Relaxed structures from a DFT study of the aqueous oxidation of the Si-C bond of Si(OH)3-CH2SiH3 (a cluster model of SiC or SiCO) by H2O2; 3 further explicit waters, multistep oxidation

They can include metastable forms and fragments. Learned potentials proposed many of the starting structures.

The reactants' complex (1 C, 16 H, 8 O and 2 Si atoms, singlet), relaxed in B3LYP-D4 in a continuum of water:
27
pbc="F F F"
O -1.766 -0.083 0.912
Si -0.805 -1.097 -0.002
O 0.5 -1.543 0.885
O -0.417 -0.228 -1.331
C -1.713 -2.619 -0.517
Si -3.19 -2.397 -1.649
O 2.299 0.258 1.848
O 1.828 1.315 2.703
O 3.494 1.62 -0.18
O 0.942 2.113 -1.084
O -0.289 2.263 1.39
H -2.08 -0.415 1.768
H 1.108 -0.848 1.24
H 0.093 0.618 -1.258
H -2.059 -3.135 0.397
H -1.001 -3.302 -1.014
H -4.183 -1.463 -1.056
H -3.87 -3.698 -1.881
H -2.776 -1.854 -2.968
H 4.085 1.095 -0.744
H 1.008 1.65 2.229
H 2.791 0.739 1.131
H 4.018 2.393 0.087
H 1.896 1.995 -0.865
H 0.906 2.74 -1.821
H 0.098 2.368 0.491
H -0.916 1.515 1.288

The products' complex (1 C, 16 H, 8 O and 2 Si atoms, singlet), relaxed in B3LYP-D4 in a continuum of water:
27
pbc="F F F"
O -0.705 -1.978 -0.938
Si -1.49 -0.623 -0.509
O -1.621 0.498 -1.674
O -2.978 -1.142 -0.065
C -0.429 -0.514 2.023
Si -1.523 0.236 3.371
O -0.716 0.113 0.753
O 0.41 0.833 -3.359
O 0.989 2.204 0.333
O 1.958 -1.845 -0.807
O 2.388 0.776 -1.48
H 2.198 -0.919 -1.059
H -0.867 0.626 -2.319
H -3.662 -0.485 0.136
H -0.573 -1.606 1.964
H 0.635 -0.345 2.253
H -2.953 0.003 3.051
H -1.199 -0.39 4.679
H -1.28 1.699 3.451
H 0.323 1.5 0.523
H 0.505 0.067 -3.946
H 1.428 2.372 1.181
H 1.204 0.808 -2.768
H 0.294 -1.964 -0.916
H 2.408 -2.409 -1.455
H 3.276 1.129 -1.643
H 1.98 1.355 -0.781

An intermediate (1 C, 16 H, 8 O and 2 Si atoms, singlet), relaxed in B3LYP-D4 in a continuum of water:
27
pbc="F F F"
O 1.897 1.814 -1.277
Si 0.599 0.932 -0.502
O -0.545 1.881 -1.315
O 1.028 -0.555 -1.244
C 1.156 1.23 1.272
Si 0.584 2.86 1.979
O -1.971 -0.181 -0.671
O -0.875 0.076 0.252
O -1.881 -2.63 -1.894
O -0.522 -2.139 1.688
O 0.328 -2.89 -0.615
H 2.774 1.655 -0.901
H -0.167 2.477 -1.976
H 1.792 -0.486 -1.836
H 0.793 0.439 1.948
H 2.258 1.219 1.313
H 1.107 3.069 3.358
H 1.046 4.009 1.154
H -0.9 2.927 2.054
H -1.921 0.621 -1.238
H -0.742 -1.269 1.247
H -2.634 -3.154 -1.58
H -0.544 -2.953 -1.147
H -1.37 -2.524 1.956
H -1.998 -1.729 -1.499
H 0.685 -1.946 -0.882
H 0.021 -2.754 0.354
